Relaxed surfaces of Hg2ZnSe3 (Cc)

Miller indices refer to the conventional cell with roughly a = 7.4 Å, b = 12.9 Å, c = 7.4 Å, beta = 109.1°. A slab's termination, or an adsorbate's site, needn't be the most stable one. Unless it was free, the lattice is the bulk crystal's, which may come from another functional.

A (010) slab (8 Hg, 12 Se and 4 Zn atoms), relaxed in r2SCAN+rVV10 with the first 8 atoms held:
24
Lattice="7.2758 0 0 -2.3799 6.8906 0 0 0 24.9124" pbc="T T F"
Hg -1.193 3.477 11.243
Se 1.336 4.273 11.174
Hg 3.635 0.032 11.418
Se 6.164 0.828 11.487
Hg 2.452 3.437 13.432
Se 4.912 4.449 13.425
Zn 4.893 6.887 13.496
Se 2.326 0.782 13.602
Se 6.135 1.006 6.876
Se 1.215 4.121 7.079
Hg 1.609 6.62 7.593
Zn -0.927 3.242 7.696
Hg 7.2 0.118 9.117
Zn 2.398 3.459 9.097
Se 4.732 4.298 9.093
Se 2.427 1.022 9.276
Se 5.928 0.828 15.384
Se 1.175 4.475 15.518
Zn 3.585 0.042 15.618
Hg 5.956 3.499 15.734
Hg -2.084 6.665 17.104
Hg 2.755 3.252 17.154
Se 2.624 0.735 17.732
Se 4.976 4.252 18.046

A (010) slab (8 Hg, 12 Se and 4 Zn atoms), relaxed in r2SCAN+rVV10:
24
Lattice="7.2758 0 0 -2.3799 6.8906 0 0 0 25.0375" pbc="T T F"
Se 5.887 0.832 6.899
Se 1.262 4.477 6.992
Hg -0.922 3.255 7.752
Zn 1.508 6.729 7.779
Hg 7.231 0.04 8.985
Hg 2.367 3.526 9.163
Se 2.444 0.863 9.356
Se 4.87 4.347 9.606
Se 6.044 1.051 11.299
Se 1.103 4.24 11.5
Zn 6.031 3.48 11.622
Hg 1.262 6.88 11.696
Hg -2.376 6.88 13.341
Zn 2.394 3.48 13.415
Se 4.74 4.24 13.537
Se 2.406 1.051 13.738
Se 1.232 4.347 15.432
Se 6.082 0.863 15.681
Hg 6.004 3.526 15.874
Hg 3.593 0.04 16.053
Hg 2.716 3.255 17.285
Zn -2.13 6.729 17.258
Se 4.9 4.477 18.045
Se 2.249 0.832 18.138

A (101) slab (20 Hg, 30 Se and 10 Zn atoms), relaxed in r2SCAN+rVV10 with the first 12 atoms held:
60
Lattice="11.8622 0 0 0 12.7106 0 0 0 22.8528" pbc="T T F"
Se 4.391 0.907 11.296
Se 10.322 5.449 11.296
Hg 5.893 3.09 11.445
Hg 11.824 3.265 11.445
Hg 5.922 7.432 11.417
Zn 11.844 7.368 11.417
Se 10.459 9.376 11.449
Se 4.528 9.69 11.449
Hg 11.853 11.634 11.417
Zn 5.913 11.698 11.417
Se 10.307 1.083 11.556
Se 4.375 5.273 11.556
Se 10.378 0.908 6.956
Se 4.446 5.448 6.956
Se 4.446 9.304 6.961
Se 10.377 9.762 6.961
Se 4.199 1.076 7.125
Se 10.13 5.279 7.125
Hg 11.468 3.15 7.729
Hg 5.537 3.206 7.729
Zn 5.613 7.372 7.744
Hg 11.36 7.484 7.692
Hg 5.429 11.582 7.692
Zn 11.544 11.694 7.744
Zn 2.981 1.022 9.231
Hg 9.014 1.042 9.186
Hg 3.083 5.313 9.186
Zn 8.913 5.333 9.231
Se 7.463 7.329 9.241
Hg 3.056 9.495 9.2
Hg 8.987 9.571 9.2
Se 1.532 11.737 9.241
Se 1.63 3.062 9.361
Se 7.561 3.293 9.361
Se 1.434 7.403 9.456
Se 7.365 11.663 9.456
Se 1.475 7.288 13.364
Se 7.406 11.778 13.364
Se 7.542 3.045 13.546
Se 1.611 3.31 13.546
Zn 8.905 1.004 13.6
Zn 2.974 5.351 13.6
Se 7.416 7.433 13.632
Se 1.485 11.633 13.632
Hg 3.093 1.085 13.66
Hg 9.024 5.27 13.66
Hg 3.025 9.441 13.699
Hg 8.956 9.625 13.699
Zn 5.524 7.417 15.059
Zn 11.455 11.649 15.059
Hg 11.425 3.099 15.161
Hg 5.494 3.256 15.161
Hg 11.466 7.452 15.191
Hg 5.535 11.614 15.191
Se 10.195 0.875 15.654
Se 4.264 5.48 15.654
Se 4.454 9.369 15.914
Se 10.385 9.697 15.914
Se 4.341 1.071 15.978
Se 10.272 5.284 15.978

A (33-1) slab (20 Hg, 30 Se and 10 Zn atoms), relaxed in r2SCAN+rVV10 with the first 12 atoms held:
60
Lattice="7.3264 0 0 -0.0818 20.632 0 0 0 22.8226" pbc="T T F"
Hg 4.582 0.069 11.334
Se 7.122 0.858 11.286
Se 2.265 4.296 11.309
Hg 7.051 3.514 11.403
Hg 2.184 6.952 11.42
Hg 4.693 10.385 11.421
Zn 7.07 13.836 11.429
Se 1.99 14.815 11.362
Zn 2.091 17.274 11.382
Se 4.404 18.05 11.381
Se 4.716 7.735 11.537
Se 7.153 11.378 11.514
Se 6.859 11.009 6.945
Se 2.181 14.599 6.864
Se 4.65 18.064 6.88
Se 4.444 7.874 6.993
Se 7.282 0.729 7.11
Se 2.403 4.468 7.156
Hg -0.017 13.462 7.639
Hg 0.209 3.231 7.699
Zn 4.789 10.121 7.733
Hg 2.389 17.052 7.689
Hg 4.825 20.518 7.732
Zn 2.476 6.775 7.777
Hg 5.651 6.918 9.109
Hg 5.741 17.314 9.141
Zn 0.942 0.09 9.235
Zn 3.343 3.558 9.207
Se 0.883 7.746 9.239
Hg 0.813 10.41 9.176
Hg 3.303 13.93 9.151
Se 3.208 1.084 9.277
Se 5.68 4.277 9.259
Se 3.362 11.235 9.265
Se 5.853 14.646 9.457
Se 0.921 18.258 9.454
Se 0.751 7.955 13.447
Se 5.823 14.656 13.383
Se 0.967 18.094 13.391
Se 3.178 11.248 13.467
Hg 0.905 0.102 13.647
Se 3.458 0.932 13.583
Se 5.866 4.515 13.561
Zn 5.819 6.986 13.626
Zn 0.868 10.421 13.578
Hg 3.238 13.935 13.588
Hg 5.737 17.319 13.621
Hg 3.338 3.599 13.695
Zn 7.312 3.341 15.048
Hg 4.921 10.143 15.032
Hg 2.404 6.746 15.061
Hg 0.125 13.604 15.119
Zn 4.939 20.578 15.071
Hg 2.613 17.143 15.18
Se 4.744 7.631 15.701
Se 7.231 11.085 15.705
Se 7.014 1.075 15.752
Se 2.018 4.288 15.851
Se 4.81 18.334 15.868
Se 2.326 14.685 15.955

A (22-1) slab (16 Hg, 24 Se and 8 Zn atoms), relaxed in r2SCAN+rVV10 with the first 18 atoms held:
48
Lattice="7.3264 0 0 -1.2635 13.9296 0 0 0 26.1807" pbc="T T F"
Zn 1.007 1.425 10.877
Se -0.174 12.938 11.333
Hg 4.693 11.943 11.391
Hg 2.184 8.549 11.91
Se 4.716 9.341 11.907
Se 2.265 5.907 12.202
Hg -0.275 5.148 12.414
Se -0.204 2.504 12.7
Hg 4.582 1.732 12.867
Se 3.222 13.049 13.314
Zn 0.909 12.281 13.433
Se 0.808 9.848 13.785
Zn 5.888 8.89 13.999
Hg 3.511 5.478 14.513
Se 5.971 6.473 14.455
Hg 1.002 2.085 15.033
Se 3.535 2.876 15.029
Se -0.18 13.372 15.324
Se -0.778 12.253 6.796
Se 4.389 8.772 7.457
Zn 4.763 11.116 7.738
Se 2.364 5.482 8.139
Zn 2.428 7.849 8.448
Se 0.095 1.789 8.629
Hg 0.58 11.965 8.849
Hg 0.167 4.355 8.912
Se 3.232 12.37 9.181
Hg 5.114 0.968 9.289
Hg 5.818 8.292 9.573
Se 0.936 9.226 9.673
Zn 3.367 4.84 10.24
Se 5.664 5.68 10.242
Se 3.295 2.391 10.661
Hg 4.51 12.812 15.605
Se 4.651 10.044 15.796
Hg 2.065 9.365 16.071
Se 2.004 6.634 16.421
Zn -0.354 5.913 16.603
Se 6.732 3.406 16.773
Zn 4.484 2.236 17.212
Hg 1.399 12.633 17.266
Hg 6.26 9.292 17.64
Se 3.616 13.882 17.821
Hg 3.841 5.97 18.086
Hg 1.38 3.327 18.237
Se 1.181 10.314 18.398
Se 6.143 6.849 18.683
Se 3.618 3.465 19.19
